Relaxed structures: amorphous In54Ga25Al21 oxide

A learned potential made each cell by melting and quenching, and DFT then relaxed it at 0 K.

A cell of the glass, with its volume free (Al8Ga10In22O60), relaxed in r2SCAN+rVV10:
100
Lattice="10.8655 0 0 0 10.8655 0 0 0 10.8655" pbc="T T T"
O 6.61 10.225 0.056
In 7.109 1.472 0.311
O 0.504 9.925 0.31
In 4.738 3.831 0.536
O 0.842 4.154 0.615
O 8.656 8.205 0.61
O 2.735 8.182 0.675
Al 0.223 5.766 0.916
In 9.916 2.746 1.127
O 5.755 7.488 1.146
In 2.559 10.367 1.051
In 7.692 6.285 1.221
In 9.594 9.997 1.301
O 9.515 5.177 1.429
O 3.59 5.314 1.412
Al 6.057 9.229 1.351
O 8.678 0.945 1.519
O 5.682 2.335 1.629
O 2.964 1.557 1.779
O 4.586 10.035 1.997
O 6.39 4.854 2.065
O 0.662 6.656 2.38
Ga 2.112 7.766 2.41
O 0.167 1.657 2.536
Ga 1.76 2.456 2.831
O 1.691 9.524 2.846
O 6.932 9.196 2.908
In 4.847 5.936 2.968
In 4.488 1.06 3.143
In 7 3.257 3.269
O 9.069 3.374 3.331
O 1.22 4.184 3.433
O 8.366 6.589 3.375
O 9.814 9.456 3.355
In 10.183 5.274 3.533
O 3.485 7.432 3.604
Ga 8.348 8.418 3.775
O 6.384 1.414 4
In 5.04 8.898 4.012
Al 0.534 9.768 4.122
In 10.086 1.928 4.461
O 2.808 2.292 4.476
O 4.151 4.713 4.546
O 5.818 6.98 4.669
O 4.059 10.567 4.679
O 0.615 0.435 4.89
Ga 2.402 4.131 4.855
O 6.82 4.051 5.228
Al 7.018 0.668 5.444
In 7.626 5.94 5.413
O 0.84 8.595 5.461
O 9.855 5.5 5.63
O 8.537 8.015 5.595
O 6.59 9.811 5.615
O 8.638 1.199 5.798
O 0.4 3.103 5.878
In 4.081 6.38 5.883
In 1.77 1.502 6.31
O 2.245 5.17 6.393
O 3.767 8.31 6.478
In 10.292 7.553 6.605
In 5.554 3.221 6.681
In 4.693 10.38 6.671
O 5.975 1.226 6.764
Ga 2.108 9.057 6.764
Al 0.022 4.444 7.07
In 7.306 8.593 7.236
O 2.735 10.749 7.208
O 6.764 6.593 7.33
O 3.502 2.603 7.453
O 4.611 5.025 7.485
O 0.204 0.683 7.605
In 9.26 1.589 7.803
O 0.054 6.089 7.858
O 9.515 3.652 7.988
Al 2.934 4.474 8.049
O 1.277 3.85 8.329
O 6.813 3.904 8.297
O 9.126 8.405 8.279
O 1.168 8.638 8.3
O 5.777 9.52 8.29
Al 6.055 5.472 8.492
Ga 1.248 6.923 9.005
O 8.04 0.596 9.082
Ga 3.737 1.656 9.142
O 2.824 6.051 9.131
Ga 8.351 4.203 9.294
In 0.787 10.73 9.341
Al 6.435 10.786 9.252
O 5.479 1.381 9.595
O 2.761 0.312 9.935
O 3.248 3.299 9.943
O 8.109 5.974 9.87
Ga 9.242 7.479 9.859
Ga 1.299 3.175 10.026
O 5.432 5.422 10.117
O 0.089 1.827 10.248
O 0.079 6.868 10.425
O 8.203 3.212 10.819
In 4.027 6.787 10.807

A cell of the glass, with its volume free (Al9Ga10In21O60), relaxed in r2SCAN+rVV10:
100
Lattice="10.8319 0 0 0 10.8319 0 0 0 10.8319" pbc="T T T"
Al 9.415 1.127 0.047
O 4.956 1.779 0.372
Ga 3.402 6.556 0.37
O 9.898 7.668 0.426
Al 1.198 0.541 0.638
Ga 8.037 7.682 0.619
O 7.796 0.773 0.651
O 1.604 6.607 0.884
In 5.97 10.491 1.114
O 9.808 4.406 1.175
Al 6.086 5.198 1.158
O 1.428 9.549 1.186
O 10.586 1.294 1.394
Ga 0.797 4.963 1.471
O 7.556 6.118 1.596
O 4.815 6.361 1.583
O 7.24 8.848 1.829
Ga 0.452 7.915 1.908
O 2.318 1.25 2.126
O 4.407 9.273 2.07
In 4.245 2.287 2.21
O 5.84 3.822 2.235
Ga 9.039 5.448 2.447
O 10.661 6.265 2.839
O 5.497 0.773 2.906
O 1.859 4.42 2.911
O 9.982 8.983 2.87
In 5.511 7.774 3.01
In 2.722 9.917 3.093
In 9.988 0.463 3.152
O 8.067 10.72 3.387
O 1.685 8.002 3.507
Al 8.31 8.98 3.475
In 1.522 2.527 3.705
O 10.262 2.366 3.883
O 7.466 7.538 3.966
Ga 6.804 0.917 4.131
O 8.436 4.898 4.107
O 3.911 2.936 4.198
O 0.83 10.727 4.239
O 7.541 2.553 4.395
In 5.847 3.835 4.378
In 1.531 5.849 4.468
Al 9.17 3.384 4.811
O 4.788 8.098 4.923
In 0.125 8.704 4.887
O 3.249 10.768 4.95
O 5.864 5.777 5.03
Al 7.587 6.18 5.027
O 8.958 9.193 5.28
O 0.047 4.209 5.478
O 1.819 2.112 5.733
O 6.521 0.168 5.839
Al 1.653 0.213 5.871
O 0.415 6.904 5.907
O 3.058 6.028 5.998
In 4.691 9.799 6.125
Al 4.721 6.73 6.179
In 3.848 2.266 6.28
O 5.737 3.165 6.418
O 9.047 2.878 6.531
O 8.405 6.012 6.532
O 1.309 9.389 6.523
Ga 7.867 9.746 6.64
Ga 0.117 2.56 6.748
O 0.367 0.77 7.045
In 10.326 5.419 7.14
In 7.367 1.862 7.196
In 2.014 7.599 7.315
O 6.617 8.591 7.286
O 3.887 0.463 7.383
O 4.008 8.169 7.38
O 5.638 6.132 7.724
O 8.501 0.152 7.808
O 0.27 3.653 8.236
In 7.728 6.909 8.231
O 3.516 3.071 8.28
O 9.497 8.212 8.305
In 10.489 10.122 8.277
O 1.085 6.196 8.544
In 5.268 4.304 8.617
O 6.151 2.271 8.821
In 2.09 4.364 9.071
In 5.271 8.425 9.061
O 9.432 5.65 9.215
O 1.118 8.698 9.234
In 4.263 1.075 9.335
Ga 10.611 7.296 9.535
O 5.495 10.269 9.915
O 8.961 2.592 9.992
O 3.738 5.227 9.987
O 6.912 7.509 10.03
O 10.68 0.212 10.112
Ga 10.046 4.054 10.074
O 2.537 0.22 10.29
O 3.588 8.155 10.32
O 6.435 4.52 10.419
Al 2.276 9.297 10.414
In 6.922 2.532 10.752
O 1.021 3.881 10.765

A cell of the glass, with its volume free (Al8Ga10In22O60), relaxed in r2SCAN+rVV10:
100
Lattice="10.8294 0 0 0 10.8294 0 0 0 10.8294" pbc="T T T"
In 6.226 3.34 0.126
In 7.028 6.647 0.071
O 0.103 2.662 0.155
O 8.721 8.212 0.158
O 7.497 0.129 0.487
In 9.213 1.366 0.548
Al 4.564 8.457 0.482
In 1.091 10.053 0.571
Ga 9.958 6.945 0.815
O 1.973 6.266 0.944
O 2.422 0.832 0.979
O 5.016 1.81 0.963
In 3.868 5.403 0.986
O 8.061 3.008 1.139
In 0.711 4.453 1.059
O 8.498 5.816 1.33
Ga 7.939 9.419 1.346
O 2.638 3.621 1.401
O 6.387 8.21 1.362
O 9.999 10.433 1.373
O 4.648 9.936 1.55
O 5.773 4.935 1.651
Al 3.973 0.665 1.771
O 3.962 7.416 2.14
Al 8.593 4.304 2.221
O 10.73 7.427 2.418
O 10.288 4.158 2.64
O 1.64 9.475 2.625
In 1.986 7.304 2.972
In 5.378 8.505 3.212
O 8.133 9.403 3.248
In 10.276 9.322 3.298
O 3.555 1.085 3.408
In 3.081 3.165 3.386
Ga 5.961 5.087 3.48
Ga 1.906 0.231 3.714
O 7.591 4.293 3.694
O 2.076 5.227 3.658
O 0.1 0.386 3.98
O 4.569 4.245 4.328
O 5.872 6.724 4.419
In 0.312 4.402 4.568
O 1.635 2.5 4.681
O 5.458 9.918 4.724
O 9.883 2.844 5.206
O 2.683 7.445 5.153
O 0.069 8.412 5.207
O 2.527 10.148 5.189
In 7.516 9.878 5.273
Al 10.37 1.211 5.413
O 9.693 5.641 5.407
In 3.306 5.508 5.537
In 8.207 3.814 5.649
Al 4.139 10.613 5.76
O 8.976 0.288 5.927
O 8.108 7.93 5.885
Al 1.712 8.735 5.909
Al 9.775 7.272 6.021
Ga 6.708 6.759 6.102
O 3.948 1.464 6.333
O 1.532 4.653 6.385
O 7.096 2.279 6.543
In 2.143 2.552 6.749
O 7.234 5.166 6.838
O 0.512 1.125 6.911
O 4.198 4.284 7.156
O 4.098 9.569 7.19
O 6.713 10.174 7.275
O 5.465 7.144 7.437
In 5.304 2.495 7.558
O 1.427 9.217 7.571
O 10.308 7.133 7.72
In 8.059 0.824 7.824
Ga 5.628 8.896 7.983
In 0.64 5.424 8.139
Ga 0.148 10.521 8.096
O 9.67 4.181 8.222
O 9.369 9.726 8.396
Ga 8.164 5.261 8.472
O 1.529 3.205 8.73
In 4.544 5.613 8.734
O 2.45 6.315 8.775
In 2.953 10.097 8.823
O 8.075 7.026 8.983
O 3.956 1.12 9.148
Al 9.522 8.13 9.125
O 9.436 1.407 9.215
O 6.577 1.968 9.206
Ga 10.579 2.802 9.156
O 1.198 0.238 9.532
O 6.751 4.883 9.626
O 5.303 9.296 9.764
O 4.223 4.007 10.132
Ga 1.777 7.264 10.188
O 0.228 8.265 10.247
In 5.713 0.417 10.322
In 2.739 2.366 10.381
O 10.705 5.683 10.372
O 4.848 6.817 10.478
O 2.849 8.792 10.577

A cell of the glass, with its volume free (Al9Ga10In21O60), relaxed in r2SCAN+rVV10:
100
Lattice="10.6201 0 0 0 10.6201 0 0 0 10.6201" pbc="T T T"
O 3.37 2.942 0.021
O 8.977 9.583 0.108
In 9.894 0.916 0.184
Al 1.835 4.021 0.224
In 4.886 0.786 0.488
Ga 3.156 6.473 0.502
Al 7.17 2.71 0.627
In 6.519 6.132 0.622
O 5.435 9.365 0.635
O 1.304 1.197 1.027
In 9.404 4.66 1.095
In 10.158 7.876 1.119
O 1.294 9.037 1.153
In 7.422 9.704 1.392
O 5.564 2.434 1.477
O 0.557 3.545 1.47
O 8.333 6.539 1.514
O 2.736 4.964 1.623
O 0.226 6.117 1.884
Ga 2.253 10.408 1.928
O 3.525 7.6 1.97
O 7.964 3.433 2.113
O 9.701 1.143 2.302
In 4.224 3.742 2.424
O 5.69 5.271 2.388
O 6.52 8.107 2.44
Al 4.855 8.704 2.427
Al 0.74 2.038 2.549
O 4.057 10.379 2.599
O 6.865 0.436 2.901
O 9.22 8.714 2.902
O 2.561 2.622 3.125
In 1.129 4.842 3.21
Ga 8.295 1.53 3.418
Ga 7.966 7.388 3.357
O 1.354 0.485 3.535
In 6.926 4.42 3.849
Ga 3.035 7.272 3.774
O 0.315 2.937 4.112
In 10.561 9.72 4.124
In 5.127 0.91 4.194
O 5.164 3.026 4.284
O 8.384 5.905 4.314
O 4.62 8.11 4.283
O 2.762 5.598 4.446
O 1.713 8.387 4.419
O 7.902 2.767 4.689
O 8.982 0.303 4.907
Ga 2.072 1.993 4.879
O 0.243 5.575 5.073
O 7.233 8.145 5.194
O 5.771 5.585 5.399
O 3.469 0.854 5.561
Al 5.649 7.34 5.563
Ga 7.66 9.855 5.703
In 9.623 2.931 5.805
Al 9.293 5.916 5.848
O 6.244 0.376 5.877
O 2.604 3.522 5.983
Al 1.754 5.237 5.966
In 4.762 3.923 6.16
O 0.038 9.33 6.218
Ga 1.673 8.513 6.274
O 0.733 1.821 6.514
O 8.65 4.521 6.716
O 2.055 6.8 6.966
O 9.548 6.987 7.214
O 4.985 7.627 7.22
Al 3.573 0.346 7.272
O 0.804 4.487 7.313
In 10.115 0.317 7.383
O 2.499 9.576 7.536
O 8.724 1.925 7.622
Al 1.694 2.983 7.624
O 8.148 9.866 7.594
O 5.885 3.015 7.763
O 3.797 4.851 7.837
In 6.751 1.068 7.936
O 2.948 1.767 8.124
Ga 3.622 6.646 8.051
O 4.999 10.551 8.281
In 0.319 5.988 8.626
In 8.323 3.802 8.655
In 8.693 8.146 8.714
O 0.53 0.292 9.212
In 5.285 8.707 9.168
O 1.131 3.051 9.407
In 4.807 3.887 9.409
O 3.338 7.805 9.54
O 6.958 7.596 9.641
O 0.036 7.889 9.56
In 1.732 9.176 9.62
O 9.295 5.329 9.708
Ga 2.152 1.53 9.883
O 1.868 5.612 9.998
O 6.764 1.18 10.198
O 6.778 4.147 10.185
O 4.706 5.851 10.283
O 3.116 0.001 10.455
O 8.869 2.659 10.452

A cell of the glass, with its volume free (Al8Ga10In22O60), relaxed in r2SCAN+rVV10:
100
Lattice="10.6353 0 0 0 10.6353 0 0 0 10.6353" pbc="T T T"
In 5.529 0.749 0.027
O 7.516 3.756 0.028
O 3.297 7.78 0.338
In 5.473 8.123 0.302
O 9.797 4.885 0.414
Al 8.182 5.667 0.428
Al 9.059 8.607 0.619
In 5.582 4.331 0.766
O 10.281 9.992 0.849
In 2.732 5.761 1.013
O 7.293 0.895 1.054
Ga 2.761 9.649 1.144
Ga 8.253 2.429 1.224
O 10.057 2.242 1.307
O 2.057 3.489 1.282
O 7.393 8.756 1.367
O 1.846 0.632 1.517
O 4.609 9.918 1.521
O 4.842 2.457 1.702
Al 0.073 0.714 2.042
In 0.194 4.168 2.007
O 4.522 5.579 1.965
O 7.605 5.579 2.12
O 9.717 7.818 2.179
O 1.447 5.777 2.643
In 2.775 2.017 2.755
O 2.474 8.756 2.781
In 7.514 10.362 2.772
O 7.668 2.839 2.974
In 7.885 7.478 3.102
O 9.333 0.456 3.245
O 5.739 7.714 3.285
In 0.777 7.732 3.375
O 0.825 1.627 3.624
In 5.68 2.47 3.597
O 9.729 4.281 3.722
Ga 4.924 6.088 3.679
In 4.367 9.354 3.685
Ga 7.812 4.63 3.8
O 5.915 0.292 3.912
O 5.901 4.592 4.225
O 3.216 3.351 4.296
O 3.209 0.467 4.382
In 9.537 2.318 4.472
O 3.459 6.62 4.636
O 8.044 9.038 4.719
O 8.115 6.37 4.852
In 2.035 5.009 5.004
O 0.419 6.5 5.048
O 0.531 9.318 4.984
Ga 1.356 0.388 5.056
O 5.853 2.375 5.638
O 8.007 3.818 5.616
O 5.42 8.769 5.818
Al 9.361 9.856 5.75
O 10.147 0.899 5.861
Ga 7.063 7.631 5.94
O 0.508 3.699 5.988
In 9.592 5.177 6.005
In 6.171 0.181 6.054
In 3.668 2.156 6.077
Al 6.073 4.188 6.201
O 5.891 6.096 6.323
In 4.065 7.282 6.581
In 0.827 7.729 6.73
O 1.991 1.045 6.779
O 4.244 4.032 6.78
O 8.011 10.616 6.826
O 2.215 6.046 6.922
O 9.669 8.678 7.016
O 4.647 0.726 7.223
In 0.338 2.177 7.508
O 2.641 8.562 7.663
O 9.96 6.222 7.793
O 7.486 7.472 7.803
O 6.669 4.326 8.024
In 3.251 4.922 8.347
O 9.383 3.407 8.382
Ga 6.289 6.158 8.394
In 3.446 10.401 8.471
Ga 8.417 0.281 8.597
O 4.51 6.67 8.576
Al 9.143 7.8 8.553
O 10.282 0.693 8.815
Al 7.714 3.217 8.879
O 1.62 3.363 8.879
O 7.186 1.562 9.076
In 0.059 4.892 9.207
O 0.317 8.258 9.173
Ga 2.152 7.851 9.431
O 5.257 9.629 9.508
O 8.755 9.388 9.554
O 1.803 5.992 9.747
Al 0.193 9.958 9.772
O 3.725 1.396 9.852
O 2.03 9.823 9.984
O 3.922 4.244 10.196
Ga 2.692 2.786 10.325
O 8.848 7.095 10.263
O 6.446 6.154 10.39

A cell of the glass, with its volume free (Al8Ga10In22O60), relaxed in r2SCAN+rVV10:
100
Lattice="10.7246 0 0 0 10.7246 0 0 0 10.7246" pbc="T T T"
O 2.465 4.043 0.033
O 0.287 10.644 0.009
Al 3.371 10.672 0.053
O 2.07 6.657 0.37
O 5.107 10.475 0.391
O 10.583 2.498 0.518
In 3.809 5.475 1.049
Al 10.006 0.893 1.098
O 8.251 0.501 1.156
O 2.739 9.45 1.384
Ga 6.938 3.532 1.494
O 5.864 4.996 1.498
O 0.079 8.346 1.472
In 1.679 2.823 1.627
Ga 8.866 7.916 1.726
In 5.04 8.78 1.654
Ga 9.776 4.717 1.795
Ga 1.789 7.735 1.887
O 6.078 2.009 2.075
O 6.897 7.722 2.12
O 3.13 1.433 2.152
O 8.528 3.511 2.4
O 4.073 7.067 2.496
O 0.183 1.08 2.633
O 9.294 6.296 2.557
O 3.174 4.192 2.674
Ga 7.259 0.709 2.774
O 0.378 4.029 2.962
In 2.07 10.705 3.139
O 8.892 9.149 3.191
In 5.894 6.062 3.323
O 5.961 10.166 3.282
In 4.445 2.645 3.383
O 1.591 6.988 3.574
In 9.712 2.623 3.985
O 5.878 4.127 4.124
In 7.131 8.606 4.121
O 8.421 1.006 4.184
O 3.569 9.654 4.176
In 1.958 4.737 4.36
In 9.638 6.354 4.588
O 5.254 7.514 4.822
In 3.158 7.706 4.827
In 9.844 10.049 4.821
O 4.975 1.444 4.911
O 2.199 2.688 4.924
O 7.583 6.655 4.874
O 1.042 0.044 4.951
Al 4.984 10.399 5.018
O 8.797 4.249 5.223
Ga 6.975 3.95 5.57
O 3.358 5.699 5.569
O 10.17 8.092 5.564
O 0.496 5.526 5.749
Al 1.287 1.544 5.873
O 6.472 9.597 5.872
O 10.375 2.253 6.071
O 6.82 2.436 6.647
In 6.266 6.995 6.571
O 2.406 8.493 6.744
O 9.029 10.335 6.711
O 4.253 10.602 6.726
O 6.064 4.934 6.913
In 4.832 1.847 7.005
In 10.162 4.277 7.011
In 0.616 7.398 7.12
In 8.573 1.532 7.331
Ga 3.674 5.291 7.322
Al 7.514 9.664 7.315
O 1.736 0.785 7.424
Al 2.792 10.066 7.473
O 3.513 3.445 7.674
O 7.644 7.991 7.847
O 4.684 6.868 8.022
O 8.566 3.668 8.176
O 2.165 6.044 8.248
O 9.914 6.206 8.239
O 7.062 0.17 8.446
O 0.473 3.509 8.716
In 6.589 3.922 8.763
O 0.84 8.304 9.031
Al 8.525 6.979 9.068
In 0.837 1.384 9.222
O 9.481 1.41 9.177
O 5.285 2.194 9.17
O 3.123 9.81 9.214
In 2.934 7.755 9.324
O 7.166 5.95 9.469
Ga 3.642 3.117 9.558
Al 5.504 6.404 9.566
O 4.743 4.799 9.739
In 0.941 5.296 9.771
Ga 9.414 3.227 9.854
O 2.722 1.518 10.191
In 6.698 0.893 10.33
Ga 10.615 8.89 10.435
O 7.534 2.991 10.514
O 8.897 8.054 10.474
O 4.674 7.484 10.619
O 9.815 4.978 10.718
